Relaxed structures from a DFT study of an O vacancy near the interface of monoclinic HfO2(001) on amorphous SiO2

They can include metastable forms and reference structures, such as a clean host or a free molecule. Learned potentials proposed many of the starting structures, and made any amorphous part.

A periodic cell (Hf100O355Si78), relaxed in HSE06:
533
Lattice="11.5873 11.5557 0 -11.3424 11.5557 0 0 0 26.6217" pbc="T T T"
O 0.532 4.083 0.044
O -0.96 1.825 0.095
O 2.875 8.643 0.094
O 7.996 8.784 0.094
O -3.514 8.861 0.11
O -8 11.333 0.099
O 3.405 11.329 0.067
O 0.689 15.667 0.134
O 3.014 20.212 0.091
O 1.172 6.737 0.204
O -0.88 13.457 0.157
O -5.16 15.725 0.326
O 6.25 15.708 0.3
O 1.35 18.293 0.262
O -1.84 5.295 0.515
O 0.584 9.31 0.507
O -8.556 13.861 0.513
O 2.897 13.852 0.545
O 0.72 20.862 0.506
Hf 5.691 11.404 0.633
O -3.883 11.825 0.637
O 7.571 11.828 0.585
O -1.72 16.828 0.561
O -5.989 7.019 0.744
Hf -5.77 11.414 0.686
O 5.465 7.028 0.758
Hf 3.687 18.343 0.94
Hf -1.324 20.534 0.947
Hf 3.556 6.793 0.961
Hf -1.466 9.023 0.967
Hf 0.788 2.234 1.216
Hf -3.728 4.487 1.234
Hf 0.897 13.804 1.249
Hf -3.568 16.039 1.288
Hf -2.216 12.348 1.431
Hf 9.246 12.336 1.39
Hf 4.829 14.746 1.394
Hf -6.601 14.76 1.401
Hf 2.397 10.107 1.549
Hf 0.124 5.589 1.576
Hf -9.05 10.102 1.554
Hf 0.267 17.143 1.647
Hf -4.637 7.999 1.676
Hf 6.827 8.002 1.684
O 3.628 4.911 1.767
O -10.143 11.873 1.775
O 1.299 11.871 1.776
O 8.428 14.241 1.795
O 3.732 16.47 1.772
O -5.612 9.734 1.888
O 5.861 9.748 1.873
O -3.041 14.233 1.857
O -0.84 7.357 1.998
O -0.71 18.907 2.021
O 5.587 13 2.344
O -1.339 10.686 2.415
O 10.127 10.678 2.378
O -5.873 13.008 2.373
O 0.907 3.777 2.536
O -3.721 6.164 2.457
O -3.601 17.727 2.488
O -8.18 8.352 2.568
O 3.285 8.361 2.566
O 1.032 15.325 2.597
O -0.646 1.743 2.728
O -2.848 8.667 2.722
O 8.62 8.665 2.717
O 1.674 6.272 2.817
O -7.608 10.962 2.79
O 3.847 10.964 2.778
O -0.525 13.3 2.765
O -5.046 15.574 2.847
O 6.426 15.574 2.82
O 1.792 17.821 2.869
O -1.136 5.119 3.224
O -7.8 14.412 3.227
O 3.675 14.415 3.241
O 1.247 9.739 3.271
O -3.201 12.108 3.304
O 8.265 12.109 3.26
O -1.019 16.674 3.26
O 1.374 21.295 3.268
O -5.576 7.581 3.485
O 5.883 7.588 3.487
Hf -11.128 11.556 3.645
Hf 2.62 4.621 3.693
Hf -1.969 6.968 3.706
Hf -6.626 9.349 3.749
Hf 4.833 9.356 3.74
Hf 0.337 11.555 3.663
Hf -4.194 13.846 3.706
Hf 7.27 13.845 3.673
Hf 2.75 16.175 3.722
Hf -1.855 18.53 3.725
Hf -7.372 12.612 4.033
Hf 4.094 12.608 4.028
Hf -0.608 3.352 4.149
Hf 1.768 7.933 4.13
Hf -2.797 10.295 4.109
Hf 8.669 10.301 4.087
Hf 1.895 19.495 4.141
Hf -5.144 5.69 4.173
Hf -0.481 14.905 4.187
Hf -5.029 17.25 4.185
O -9.408 12.346 4.408
O 2.059 12.351 4.412
O -2.611 3.036 4.499
O 4.319 5.394 4.483
O -4.809 10.026 4.466
O 6.656 10.032 4.45
O -2.486 14.594 4.529
O 4.452 16.948 4.491
O -0.239 7.562 4.564
O -0.115 19.119 4.574
O 10.544 10.558 5.036
O -5.484 12.872 5.046
O 5.987 12.875 5.023
O 1.304 3.64 5.097
O -3.245 5.933 5.113
O -0.918 10.556 5.057
O 1.436 15.197 5.132
O -3.127 17.491 5.133
O -7.818 8.255 5.163
O 3.644 8.256 5.156
O -0.311 1.47 5.33
O 4.381 10.725 5.343
O 2.065 6.079 5.413
O -2.508 8.385 5.375
O -7.084 10.723 5.352
O -0.183 13.024 5.353
O -4.737 15.338 5.399
O 6.73 15.337 5.382
O 2.199 17.635 5.434
O -2.389 19.944 5.373
O -0.967 4.383 5.95
O 1.364 8.971 5.919
O -3.183 11.296 5.935
O 8.282 11.307 5.91
O -7.749 13.607 5.901
O 3.724 13.597 5.905
O 1.488 20.534 5.923
O -5.502 6.598 6.048
O -0.842 15.938 5.98
O 5.954 6.601 6.052
Hf 1.593 1.741 6.28
Hf -2.982 4.057 6.341
Hf -0.609 8.622 6.344
Hf -5.182 10.963 6.3
Hf 6.286 10.963 6.287
Hf 1.723 13.295 6.294
Hf -0.487 20.177 6.344
Hf 3.927 6.36 6.376
Hf -2.861 15.613 6.361
Hf 4.06 17.916 6.384
Hf -8.354 9.659 6.748
Hf 3.108 9.656 6.744
Hf -1.438 11.974 6.722
Hf 10.026 11.977 6.704
Hf -6.026 14.308 6.723
Hf 5.444 14.31 6.714
Hf 0.771 5.065 6.785
Hf -3.762 7.35 6.793
Hf 0.903 16.622 6.804
Hf -3.642 18.906 6.797
O -9.324 11.45 7.042
O 2.138 11.443 7.043
O 4.367 4.536 7.143
O -4.746 9.126 7.109
O 6.718 9.128 7.099
O -2.372 13.791 7.144
O 9.095 13.794 7.128
O 4.493 16.09 7.146
O -0.149 6.856 7.235
O -0.023 18.415 7.242
O -0.463 21.838 7.639
O 1.65 3.356 7.709
O -0.586 10.276 7.651
O -5.134 12.606 7.665
O 6.332 12.606 7.65
O 1.777 14.907 7.728
O -2.893 5.655 7.766
O -7.462 7.961 7.771
O 4 7.96 7.765
O -2.77 17.213 7.781
O 0.104 1.291 7.944
O -6.677 10.519 7.936
O 4.786 10.52 7.926
O 2.448 5.917 8.038
O -2.108 8.192 8.037
O 0.23 12.843 7.958
O -4.32 15.18 8.001
O 7.146 15.18 7.99
O 2.578 17.471 8.05
O -1.986 19.75 8.03
O 2.01 9.3 8.507
O -2.514 11.636 8.528
O 8.947 11.637 8.508
O -7.065 13.988 8.539
O 4.409 13.988 8.538
O 2.133 20.86 8.509
O -0.311 4.706 8.614
O -0.181 16.266 8.631
O -4.797 7.034 8.68
O 6.665 7.036 8.68
Hf -5.793 8.807 8.944
Hf 5.667 8.809 8.936
Hf -10.374 11.116 8.872
Hf 1.09 11.111 8.879
Hf -3.43 13.427 8.91
Hf 8.036 13.427 8.897
Hf 3.323 4.209 8.973
Hf 3.451 15.761 8.979
Hf -1.232 6.511 9.068
Hf -1.108 18.07 9.071
Hf -6.638 12.154 9.29
Hf 4.826 12.152 9.281
Hf 0.159 2.894 9.371
Hf -4.363 5.205 9.434
Hf -2.085 9.829 9.366
Hf 9.379 9.834 9.354
Hf 0.285 14.448 9.382
Hf -4.242 16.764 9.442
Hf 2.49 7.553 9.454
Hf 2.617 19.112 9.457
O -4.072 9.535 9.737
O 7.393 9.539 9.722
O -8.634 11.814 9.668
O 2.83 11.815 9.665
O -1.827 2.436 9.867
O 0.528 7.1 9.925
O -1.704 13.994 9.875
O -6.248 16.448 9.862
O 5.222 16.448 9.864
O 0.655 18.661 9.925
O -0.207 10.133 10.207
O 6.71 12.4 10.248
O -0.085 21.693 10.197
O 2.02 3.182 10.304
O -4.755 12.399 10.261
O 2.147 14.735 10.313
O -2.501 5.375 10.393
O -7.036 7.738 10.392
O 4.426 7.739 10.388
O -2.379 16.937 10.405
O 0.468 0.994 10.545
O -6.324 10.23 10.518
O 5.139 10.229 10.508
O -4.004 14.848 10.537
O 7.462 14.846 10.528
O 2.833 5.602 10.636
O 0.59 12.546 10.554
O 2.961 17.156 10.639
O -1.77 7.912 10.734
O -1.646 19.474 10.723
O 2.111 8.829 11.108
O -2.494 10.948 11.145
O 8.971 10.954 11.13
O -7.024 13.181 11.069
O 4.442 13.174 11.066
O 2.237 20.393 11.108
O -0.213 3.87 11.251
O -0.087 15.421 11.259
O -4.746 6.118 11.516
Hf -9.021 12.768 11.526
Hf 2.446 12.763 11.528
O -4.629 17.675 11.512
Hf -2.247 3.624 11.584
Hf 4.709 5.922 11.626
Hf -4.401 10.457 11.611
Hf 7.064 10.457 11.595
Hf -2.123 15.18 11.59
Hf 4.836 17.48 11.628
Hf 0.115 8.246 11.714
Hf 0.241 19.808 11.707
Hf -0.707 11.53 11.838
Hf 10.756 11.534 11.826
Hf -5.213 13.756 11.8
Hf 6.253 13.755 11.789
Hf -7.611 9.469 11.902
Hf 3.855 9.461 11.895
Hf 1.552 4.592 12.031
Hf 1.683 16.145 12.031
O -8.442 11.144 12.346
O 3.022 11.134 12.34
Hf -3.055 7.028 12.389
O -3.942 8.757 12.383
O 7.527 8.758 12.365
Hf -2.931 18.585 12.378
O -6.331 15.416 12.493
O 5.132 15.41 12.488
O 1.462 6.867 12.576
O 1.587 18.43 12.573
O -0.448 9.832 12.713
O -0.327 21.394 12.704
O 2.542 2.893 12.846
O -1.707 13.202 12.804
O 9.756 13.204 12.793
O -4.139 12.228 12.884
O 7.326 12.226 12.873
O 2.667 14.443 12.851
O -7.456 7.707 12.996
O 4.006 7.701 12.994
O -3.726 14.627 13.044
O 7.735 14.624 13.038
O -2.115 4.938 13.087
O -6.012 10.512 13.094
O 5.46 10.505 13.077
O -1.993 16.5 13.086
O -0.983 7.065 13.181
O -10.656 12.208 13.151
O 0.814 12.2 13.159
O -0.858 18.626 13.163
O 3.286 5.384 13.271
O 3.411 16.945 13.271
Si -7.348 14.671 13.545
Si 4.123 14.659 13.542
Si 2.718 6.876 13.589
O -6.565 13.162 13.602
O 4.904 13.152 13.597
Si -3.095 13.261 13.65
Si 8.369 13.258 13.641
O 0.598 16.334 13.648
Si 2.842 18.437 13.587
O 0.47 4.773 13.652
Si -0.88 5.575 13.94
Si -0.751 17.14 13.925
Si -6.316 11.616 14.24
Si 5.159 11.604 14.226
O 1.604 9.811 14.27
O 1.725 21.379 14.264
O -3.404 6.911 14.365
O -3.278 18.485 14.356
Si -10.648 11.278 14.463
Si 0.826 11.269 14.47
O 2.311 7.397 15.067
O -0.676 11.002 15.068
O 3.925 11.041 15.059
O 10.778 11.008 15.057
O -7.55 11.07 15.083
O -7.449 15.078 15.06
O 4.027 15.071 15.055
O 2.432 18.963 15.062
O -3.149 13.242 15.273
O 8.318 13.232 15.263
O -5.212 11.816 15.389
O 6.257 11.802 15.381
O -1.054 5.372 15.54
Si 1.623 8.79 15.54
O -0.923 16.951 15.523
Si 1.737 20.353 15.53
O -2.487 9.073 15.556
O 8.962 9.093 15.57
O 1.64 11.949 15.718
O -9.846 11.96 15.718
Si -3.246 7.64 15.774
Si -3.129 19.207 15.77
O 0.191 20.19 15.941
O 0.082 8.633 15.969
Si -1.107 9.749 16.013
Si -0.989 21.314 16.009
Si 7.013 12.935 16.231
Si -4.458 12.951 16.237
Si -8.58 11.129 16.306
Si 2.91 11.116 16.294
O -4.699 7.861 16.418
O 6.755 7.864 16.41
O -5.348 14.304 16.443
O 6.123 14.288 16.443
Si -6.744 15.142 16.497
Si 4.733 15.136 16.49
O -9.018 9.598 16.677
O 2.468 9.59 16.678
O 4.757 5.16 16.8
O 4.903 16.711 16.783
O -2.465 6.85 16.983
O -2.343 18.413 16.974
Si -1.228 5.821 17.08
Si -1.097 17.395 17.059
O -1.243 10.296 17.508
O 10.253 10.301 17.51
O 3.562 11.874 17.547
O -7.819 14.519 17.516
O 3.652 14.522 17.509
O 0.113 6.56 17.599
O -6.902 7.716 17.632
O -7.96 11.877 17.581
O 0.24 18.139 17.583
O 4.561 7.709 17.659
O -4.141 12.34 17.698
O 7.336 12.318 17.687
Si -5.395 8.324 17.78
Si 6.075 8.306 17.788
Si 4.168 6.157 17.939
O -5.152 9.909 17.865
O 6.313 9.89 17.901
Si 4.306 17.715 17.911
O 2.586 6.007 18.116
O 2.723 17.565 18.071
O -1.459 4.644 18.214
O -1.307 16.194 18.167
Si 3.212 13.235 18.358
Si -8.276 13.251 18.384
O 1.495 1.731 18.72
Si -4.437 11.086 18.71
Si 7.044 11.078 18.717
O 1.638 13.224 18.678
Si 1.172 6.358 18.791
Si 1.316 17.921 18.757
Si -1.409 10.571 19.073
Si 10.076 10.573 19.075
O -4.848 7.709 19.19
O 6.652 7.659 19.171
O 4.911 5.677 19.287
O 5.048 17.244 19.263
O -3.003 10.693 19.371
O 8.48 10.68 19.368
O -0.593 11.908 19.439
O 10.872 11.921 19.445
Si -0.613 15.9 19.632
O 1.455 19.252 19.642
Si -0.778 4.361 19.692
O 0.632 5.159 19.73
O 1.305 7.694 19.669
O -7.368 13.286 19.701
O 4.108 13.28 19.682
O 0.789 16.708 19.684
Si 0.523 12.995 19.831
Si 0.38 1.464 19.866
O -0.731 9.373 19.929
O -5.519 11.389 19.866
O 5.984 11.412 19.884
O -0.584 20.932 19.932
O -0.467 2.82 20.023
Si 6.132 6.403 20.042
O -0.302 14.362 19.957
Si -5.373 6.455 20.063
O -3.994 16.929 20.236
O -4.135 5.47 20.324
Si 0.709 8.912 20.516
O -9.638 10.108 20.462
O 1.813 10.108 20.459
Si 0.858 20.457 20.505
Si -6.523 12.339 20.688
Si 4.95 12.349 20.684
O -1.717 4.86 20.914
O -1.553 16.379 20.855
O -10.161 12.538 21.212
O 1.32 12.543 21.189
Si -3.179 5.028 21.547
O 5.528 6.803 21.499
O -6.054 6.855 21.487
O 3.814 11.532 21.534
O -5.508 13.259 21.525
O 5.926 13.297 21.536
Si -3.022 16.533 21.462
Si -9.262 11.223 21.589
Si 2.212 11.225 21.577
O -7.661 11.538 21.554
O -6.111 15.741 22.001
O 5.304 15.794 21.983
O 0.518 8.507 22.075
O -3.587 15.136 22.118
O 0.685 20.016 22.059
O 7.826 15.173 22.154
Si -5.085 14.546 22.376
Si 6.32 14.598 22.379
O -3.02 17.761 22.538
Si 5.096 5.69 22.593
Si 5.1 17.291 22.575
O -3.208 6.207 22.679
O -9.731 10.588 23.027
O 1.753 10.608 23.021
O 3.611 5.854 23.142
O 3.595 17.394 23.093
Si 0.755 9.364 23.424
Si 0.891 20.869 23.416
O -5.228 17.344 23.846
O -5.51 5.887 23.856
O -5.264 14.03 23.909
O 6.104 14.109 23.914
Si -3.82 18.109 23.917
Si -4.096 6.627 23.985
O -0.647 9.915 23.98
O -0.543 21.352 23.957
O 7.218 8.095 24.263
O -4.33 8.197 24.253
O 10.273 12.243 24.327
O -0.203 2.977 24.41
O 1.72 4.695 24.354
O -1.235 12.357 24.374
O 1.633 16.494 24.41
O -3.154 10.443 24.509
O 8.301 10.382 24.481
O -0.264 14.743 24.521
Si 3.234 5.179 24.571
O 1.327 8.416 24.598
O -7.793 12.99 24.595
O 3.602 12.978 24.581
Si 3.216 16.784 24.553
O 1.475 19.937 24.601
O -0.76 5.488 24.753
Si -1.639 10.844 24.827
Si 9.823 10.754 24.793
Si -6.517 13.99 24.907
Si 4.839 14.023 24.89
O -7.188 15.447 24.936
O 4.069 15.437 24.895
Si 0.342 4.359 25.056
O -2.933 17.442 25.093
Si -0.354 1.605 25.2
Si -0.308 13.316 25.242
Si 0.297 16.126 25.209
O -3.331 6.029 25.287
Si -4.167 9.441 25.294
Si 7.321 9.359 25.283
O 3.449 6.212 25.731
O 5.985 10.134 25.713
O -5.5 10.221 25.712
O -10.197 12.627 25.671
O 1.206 12.769 25.675
Si -1.457 17.627 25.746
O 3.585 17.798 25.697
Si -1.79 6.207 25.765
O -1.332 7.713 26.004
Si -8.563 12.656 25.984
Si 2.846 12.675 25.985
O -1.084 19.172 25.985
Si 1.379 8.216 26.194
Si 1.518 19.762 26.203
O 5.281 13.403 26.347
O 9.974 10.742 26.409
O -1.48 10.805 26.444
O -6.119 13.398 26.381
